Relaxed structures from a DFT study of these cases:
- an O vacancy with added F near the interface of amorphous Al2O3 on amorphous InGaZnO4
- an O vacancy near the interface of amorphous Al2O3 on amorphous InGaZnO4

They can include metastable forms and reference structures, such as a clean host or a free molecule. Learned potentials proposed many of the starting structures, and made any amorphous part.

A periodic cell (Al52FGa20In20O157Zn20, charge +1), relaxed in HSE06:
270
Lattice="11 0 0 0 11 0 0 0 25.6374" pbc="T T T"
O 7.564 9.476 0.228
O 0.246 9.9 0.216
Ga 8.289 3.757 0.32
In 2.551 3.955 0.533
O 5.663 7.182 0.606
Zn 6.917 0.243 0.673
Zn 3.531 0.553 0.681
In 9.396 9.071 1.05
Ga 5.662 5.307 1.092
O 8.965 5.328 1.086
In 3.555 7.523 1.065
O 1.375 7.709 1.107
O 5.826 3.224 1.185
In 10.939 6.129 1.156
O 3.813 5.403 1.3
O 9.068 2.677 1.613
Zn 10.976 2.873 1.62
O 3.326 9.807 1.58
O 0.375 0.944 1.718
O 3.042 2.206 1.654
Zn 1.446 9.649 1.814
O 0.912 4.463 2.181
O 5.797 0.289 2.325
O 9.651 7.532 2.515
O 8.789 10.566 2.472
Ga 5.796 2.107 2.579
O 6.365 5.575 2.861
Zn 8.43 5.806 2.943
Ga 10.356 0.282 3.082
O 4.285 7.703 3.067
Ga 2.839 2.018 3.453
Zn 8.847 2.856 3.525
O 0.401 9.718 3.483
In 4.256 9.876 3.466
O 1.059 6.705 3.695
O 7.156 2.053 3.818
O 4.593 2.667 3.893
Ga 10.745 7.969 3.945
Zn 4.988 4.677 3.992
Ga 1.346 4.867 3.973
O 2.897 0.344 4.14
In 7.367 10.908 4.128
O 9.302 4.55 4.259
Zn 2.877 7.111 4.262
In 6.003 7.335 4.287
O 1.627 3.005 4.366
O 6.012 9.39 4.411
O 10.108 1.451 4.476
O 3.204 5.178 4.575
O 7.888 6.902 4.99
Zn 1.597 10.172 5.034
O 2.96 8.824 5.124
Ga 5.703 2.409 5.51
O 6.169 4.212 5.528
O 8.741 10.068 5.486
Zn 0.133 2.958 5.682
O 10.622 8.116 5.737
O 6.571 0.88 5.94
O 0.856 4.916 5.897
In 8.242 5.011 5.948
O 5.052 6.846 6.123
In 2.786 4.053 6.396
In 9.765 0.536 6.468
In 8.643 8.23 6.548
O 4.14 2.338 6.596
Zn 0.275 6.552 6.721
O 0.813 10.742 6.727
In 3.864 8.306 6.928
O 9.741 2.592 7.034
Zn 2.747 0.949 7.115
O 1.499 2.537 7.192
O 4.15 10.403 7.298
Zn 5.637 5.402 7.374
O 9.382 6.32 7.361
O 1.728 7.71 7.613
In 6.371 10.822 7.665
O 7.432 4.432 7.777
O 7.062 8.821 7.8
Ga 0.822 9.323 7.926
O 3.999 4.509 8.02
O 8.444 0.42 8.137
In 8.093 2.553 8.486
Ga 4.427 2.724 8.556
O 6.092 1.885 8.651
O 10.14 9.076 8.672
In 0.254 3.019 8.818
Zn 8.554 5.515 8.999
O 4.2 8.335 9.024
O 3.344 1.178 9.13
Ga 3.891 10.234 9.189
O 5.93 6.12 9.273
O 1.981 9.784 9.357
O 10.968 1.115 9.604
O 9.434 3.788 9.617
Zn 2.267 7.622 9.575
In 6.299 8.145 9.628
O 5.705 10.379 9.791
O 1.707 3.898 9.988
In 9.378 10.905 9.96
Zn 1.675 0.519 10.165
O 8.336 7.052 10.227
Ga 9.993 7.905 10.154
Ga 4.706 5.296 10.349
O 4.547 3.436 10.371
O 0.504 6.942 10.394
Zn 6.149 1.242 10.549
O 8.101 1.476 10.59
O 3.227 6.438 10.764
Ga 2.892 3.015 11.169
O 9.736 9.367 11.323
In 1.26 5.351 11.563
O 2.205 1.423 11.741
In 9.202 2.84 11.686
Zn 7.543 6.248 11.943
O 3.402 9.367 11.867
O 5.454 5.934 12.019
Ga 4.237 7.52 11.99
O 5.91 8.482 11.964
O 10.958 3.724 12.146
O 5.292 1.214 12.249
O 8.151 4.512 12.415
Zn 5.024 10.33 12.402
O 2.868 4.261 12.491
O 10.171 1.159 12.838
Ga 0.996 1.302 13.107
Ga 9.807 8.902 13.107
O 8.317 7.705 13.242
Ga 2.305 9.133 13.347
Zn 4.375 4.886 13.423
O 0.574 8.274 13.419
O 3.283 7.362 13.53
Ga 5.962 2.043 13.703
O 0.664 5.587 13.651
O 7.813 2.19 13.837
Ga 6.711 8.425 13.751
Al 0.037 3.991 13.885
O 5.9 3.846 14.016
O 1.545 10.765 13.952
Al 7.79 4.041 14.071
O 6.267 10.164 14.084
O 1.054 2.638 14.344
Al 0.704 6.971 14.634
O 9.5 9.912 14.59
In 9.326 1.04 14.798
O 9.526 3.891 14.83
O 7.493 5.505 15.14
O 3.117 9.226 15.133
O 5.798 7.576 15.247
Al 3.644 7.504 15.339
O 5.341 1.448 15.384
O 4.142 5.702 15.35
O 10.252 7.236 15.578
Al 1.961 10.436 15.689
Al 6.207 10.928 15.671
Al 5.825 5.692 15.842
O 1.994 6.763 15.773
O 3.099 3.406 15.857
Al 8.722 6.473 16.028
Al 9.859 8.961 16.045
Al 1.432 2.53 16.105
Al 2.506 5.053 16.129
O 7.847 0.287 16.229
O 2.272 1.004 16.319
O 10.569 1.87 16.406
Al 4.612 2.748 16.426
O 0.741 4.263 16.396
O 8.233 8.199 16.386
O 0.475 9.662 16.403
Al 9.911 3.572 16.644
O 5.754 4.095 16.78
O 5.552 9.748 16.79
Al 6.538 8.213 16.902
O 8.125 2.815 17.142
O 9.012 5.151 17.201
O 3.997 7.669 17.303
Al 7.359 4.354 17.438
O 6.688 6.341 17.438
O 2.735 10.161 17.706
Al 7.925 1.176 17.751
Al 4.208 9.321 17.842
O 4.302 1.935 17.943
O 2.632 5.222 17.895
O 1.556 2.528 18.112
Al 0.993 9.57 18.113
Al 2.653 1.044 18.162
Al 2.779 6.885 18.358
O 10.323 3.478 18.509
Al 1.175 4.306 18.493
O 6.505 0.59 18.645
O 1.407 7.942 18.6
O 10.19 9.062 18.589
O 9.338 0.815 18.74
Al 10.913 1.781 18.699
O 6.754 8.548 18.684
O 0.858 0.179 18.869
O 0.157 5.755 18.866
Al 7.213 6.912 19.144
F 7.614 4.487 19.201
Al 9.561 5.016 19.176
O 8.92 6.745 19.334
Al 10.706 7.427 19.278
Al 5.117 1.534 19.482
O 4.57 9.348 19.63
Al 9.485 10.305 19.652
Al 6.381 10.017 19.773
O 3.355 0.869 19.895
O 3.514 6.722 19.971
O 1.841 4.252 20.309
O 6.013 6.276 20.292
O 0.429 1.895 20.488
O 5.953 2.869 20.481
O 7.989 10.178 20.495
Al 0.949 0.181 20.75
Al 4.867 7.736 20.756
O 5.589 0.378 20.874
O 9.727 4.698 20.926
O 2.045 9.746 20.852
Al 3.737 10.441 20.949
Al 5.941 4.615 21.011
Al 2.878 5.481 21.043
O 0.066 7.469 21.004
O 10.417 10.361 21.1
O 6.24 8.723 21.417
Al 1.276 3.026 21.456
O 4.266 4.575 21.717
Al 6.578 1.672 21.842
Al 0.02 5.782 21.81
Al 1.628 8.178 21.777
O 3.625 8.278 21.99
O 1.794 6.308 22.143
Al 7.58 9.622 22.123
O 8.232 2.358 22.26
O 7.14 4.854 22.346
Al 8.842 4.214 22.397
O 2.634 2.445 22.516
O 0.978 0.426 22.556
O 0.424 4.011 22.624
O 3.858 10.945 22.746
Al 10.575 10.231 22.887
O 6.957 0.102 22.994
Al 4.065 3.341 22.98
O 9.031 9.076 22.993
O 5.57 2.421 23.131
O 9.729 5.941 23.062
Al 2.442 0.833 23.311
O 0.731 8.836 23.272
O 5.037 6.464 23.52
Al 4.138 7.922 23.622
Al 5.33 10.84 23.74
Al 6.569 5.778 23.764
Al 9.262 7.465 23.763
Al 8.695 1.746 23.877
O 9.966 0.533 24.179
O 9.302 3.553 24.196
O 7.572 7.173 24.216
O 5.354 9.133 24.233
Al 0.093 3.92 24.323
O 4.027 3.465 24.725
O 2.818 8.041 24.747
O 2.13 0.522 24.97
Al 5.697 2.651 25.041
Al 1.026 8.382 25.006
O 6.668 4.616 25.124
O 5.181 0.818 25.221
O 7.486 1.97 25.175
O 0.981 5.123 25.22
O 10.253 7.65 25.221
Al 6.543 8.238 25.2
O 0.553 2.556 25.324
Al 0.418 0.732 25.491

A periodic cell (Al52FGa20In20O157Zn20, charge +1), relaxed in HSE06:
270
Lattice="11 0 0 0 11 0 0 0 25.6374" pbc="T T T"
O 7.595 9.491 0.239
O 0.268 9.925 0.216
Ga 8.276 3.777 0.332
In 2.561 3.973 0.52
O 5.686 7.192 0.597
Zn 6.947 0.254 0.697
Zn 3.551 0.576 0.69
In 3.583 7.551 1.022
Ga 5.672 5.322 1.088
O 8.97 5.343 1.085
O 1.413 7.725 1.078
In 9.422 9.091 1.063
O 5.868 3.245 1.185
In 10.954 6.153 1.169
O 3.823 5.428 1.266
O 3.066 2.236 1.648
O 9.068 2.691 1.611
Zn 10.973 2.901 1.621
O 3.35 9.816 1.558
O 0.386 0.975 1.721
Zn 1.472 9.658 1.813
O 0.922 4.48 2.177
O 5.809 0.305 2.33
O 9.672 7.543 2.517
O 8.804 10.589 2.472
Ga 5.814 2.125 2.583
O 6.373 5.585 2.858
Zn 8.438 5.819 2.95
O 4.304 7.716 3.043
Ga 10.374 0.299 3.084
Ga 2.852 2.035 3.446
Zn 8.857 2.866 3.529
O 0.416 9.729 3.473
In 4.275 9.884 3.453
O 1.073 6.722 3.672
O 7.171 2.06 3.823
O 4.605 2.678 3.891
Zn 5.004 4.689 4.002
Ga 1.359 4.882 3.969
Ga 10.759 7.982 3.953
O 2.903 0.349 4.102
In 7.382 10.92 4.14
Zn 2.894 7.124 4.237
O 9.312 4.561 4.259
In 6.014 7.346 4.286
O 1.639 3.018 4.359
O 6.028 9.399 4.403
O 10.121 1.464 4.475
O 3.215 5.192 4.565
O 7.899 6.912 4.99
Zn 1.62 10.186 5.028
O 2.977 8.832 5.11
Ga 5.705 2.414 5.517
O 6.181 4.215 5.528
O 8.76 10.074 5.484
Zn 0.135 2.973 5.674
O 10.633 8.122 5.741
O 6.569 0.882 5.943
O 0.864 4.929 5.884
In 8.251 5.02 5.952
O 5.06 6.853 6.117
In 2.791 4.06 6.388
In 9.778 0.546 6.471
O 4.138 2.34 6.591
In 8.654 8.242 6.565
Zn 0.282 6.555 6.727
O 0.827 10.748 6.718
In 3.87 8.312 6.925
O 9.738 2.604 7.023
Zn 2.74 0.957 7.126
O 1.497 2.548 7.18
O 4.145 10.41 7.294
Zn 5.642 5.416 7.381
O 9.391 6.322 7.362
O 1.739 7.713 7.605
In 6.369 10.83 7.676
O 7.434 4.441 7.777
O 7.065 8.828 7.812
Ga 0.827 9.323 7.914
O 4.002 4.514 8.008
O 8.447 0.425 8.127
In 8.09 2.557 8.484
Ga 4.427 2.731 8.555
O 10.14 9.068 8.643
O 6.09 1.893 8.656
In 0.256 3.023 8.81
Zn 8.552 5.518 9.005
O 4.201 8.344 9.021
O 3.334 1.188 9.128
Ga 3.888 10.241 9.188
O 5.928 6.129 9.273
O 1.978 9.785 9.35
O 10.966 1.112 9.579
O 9.438 3.787 9.606
Zn 2.272 7.622 9.572
In 6.297 8.155 9.649
O 5.697 10.399 9.787
In 9.374 10.906 9.95
O 1.701 3.906 9.979
Ga 9.997 7.904 10.138
Zn 1.664 0.511 10.169
O 8.342 7.053 10.224
O 4.54 3.442 10.368
Ga 4.711 5.303 10.355
O 0.508 6.942 10.388
Zn 6.141 1.252 10.572
O 8.097 1.471 10.578
O 3.228 6.439 10.763
Ga 2.88 3.013 11.155
O 9.766 9.373 11.299
In 1.255 5.357 11.574
O 2.196 1.422 11.737
In 9.214 2.832 11.663
O 5.89 8.496 11.942
O 3.382 9.373 11.883
O 5.45 5.936 12.024
Zn 7.556 6.245 11.964
Ga 4.23 7.529 11.99
O 10.963 3.723 12.143
O 5.277 1.231 12.274
O 8.133 4.479 12.369
Zn 4.996 10.344 12.434
O 2.849 4.247 12.485
O 10.169 1.169 12.823
Ga 0.994 1.296 13.11
Ga 9.795 8.9 13.084
O 8.293 7.736 13.192
Zn 4.353 4.881 13.398
O 0.545 8.25 13.447
Ga 2.28 9.1 13.356
O 3.257 7.349 13.516
O 0.657 5.572 13.671
Ga 5.937 2.043 13.751
O 7.787 2.182 13.827
Ga 6.683 8.418 13.756
Al 0.036 3.973 13.885
O 1.523 10.747 13.947
Al 7.809 4.027 14.041
O 5.884 3.864 14.051
O 6.251 10.165 14.09
O 1.05 2.621 14.36
O 9.492 9.93 14.552
Al 0.658 6.945 14.677
In 9.319 1.058 14.782
O 9.526 3.848 14.82
O 7.527 5.524 14.999
O 5.723 7.56 15.171
O 3.085 9.201 15.152
O 4.114 5.656 15.325
Al 3.66 7.473 15.319
O 5.323 1.411 15.424
O 10.188 7.211 15.595
Al 5.837 5.577 15.706
Al 1.911 10.408 15.678
Al 6.218 10.889 15.696
O 1.985 6.744 15.784
O 3.071 3.363 15.905
Al 9.809 8.948 15.989
Al 1.398 2.506 16.133
Al 2.507 5.03 16.138
Al 8.606 6.482 16.075
O 7.856 0.313 16.225
O 8.177 8.243 16.334
O 2.208 0.958 16.358
O 10.535 1.874 16.419
O 0.726 4.248 16.437
O 0.428 9.633 16.409
Al 4.584 2.702 16.477
Al 9.86 3.583 16.657
O 5.73 4.036 16.782
O 5.578 9.696 16.825
Al 6.518 8.077 16.948
O 8.102 2.891 17.138
O 8.997 5.174 17.236
O 6.704 6.269 17.203
O 3.996 7.636 17.307
Al 7.292 4.448 17.503
Al 7.944 1.252 17.713
Al 4.191 9.291 17.813
O 2.707 10.117 17.75
O 2.611 5.211 17.913
O 4.229 1.884 17.994
Al 0.956 9.538 18.114
Al 2.6 0.988 18.2
O 1.534 2.505 18.152
Al 2.763 6.876 18.353
O 10.304 3.475 18.533
Al 1.129 4.307 18.472
O 6.498 0.672 18.582
O 1.375 7.914 18.623
O 10.174 9.054 18.636
O 9.323 0.85 18.749
Al 10.903 1.792 18.736
O 6.853 8.544 18.681
O 0.829 0.148 18.899
O 0.107 5.744 18.886
Al 9.502 5 19.195
F 7.626 4.411 19.26
Al 10.671 7.408 19.278
Al 5.047 1.498 19.52
O 8.911 6.745 19.461
Al 6.429 10.129 19.549
O 4.673 9.307 19.585
Al 9.515 10.348 19.652
Al 7.356 7.323 19.851
O 3.308 0.751 19.968
O 3.494 6.757 19.986
O 5.987 6.208 20.198
O 1.813 4.295 20.326
O 7.976 10.202 20.441
O 0.446 1.884 20.522
O 5.901 2.816 20.501
Al 4.919 7.684 20.657
Al 1.004 0.167 20.767
O 5.618 0.292 20.83
O 2.023 9.639 20.901
Al 5.934 4.584 20.957
O 9.72 4.652 20.954
Al 2.873 5.507 21.049
O 10.937 7.438 21.024
Al 3.764 10.27 21.028
O 10.422 10.384 21.122
O 6.664 8.287 21.296
Al 1.291 3.044 21.457
O 4.261 4.577 21.703
Al 6.572 1.625 21.836
Al 10.998 5.745 21.809
Al 1.383 8.186 21.762
O 4.021 8.533 21.924
O 1.812 6.425 22.116
Al 7.624 9.598 22.069
O 8.213 2.343 22.268
O 7.113 4.866 22.317
Al 8.797 4.206 22.4
O 2.641 2.459 22.513
O 1.015 0.399 22.572
O 0.498 4.071 22.638
O 3.881 10.986 22.781
O 6.93 0.036 22.939
Al 10.562 10.279 22.913
Al 4.084 3.337 22.968
O 9.04 9.099 23.002
O 5.575 2.389 23.131
O 9.728 5.946 23.075
Al 2.464 0.859 23.323
O 0.66 8.84 23.286
O 5.008 6.486 23.497
Al 4.184 7.989 23.578
Al 6.545 5.803 23.74
Al 9.272 7.478 23.773
Al 5.342 10.86 23.771
Al 8.726 1.788 23.888
O 9.981 0.566 24.184
O 9.312 3.572 24.172
O 7.576 7.178 24.209
Al 0.099 3.965 24.323
O 5.4 9.154 24.254
O 4.045 3.471 24.715
O 2.83 8.102 24.675
O 2.146 0.569 24.984
Al 5.714 2.664 25.039
Al 1.037 8.402 25.004
O 6.667 4.628 25.097
O 5.213 0.834 25.249
O 7.503 1.983 25.167
O 0.991 5.159 25.223
O 10.258 7.666 25.237
Al 6.58 8.253 25.21
O 0.551 2.592 25.32
Al 0.439 0.764 25.505
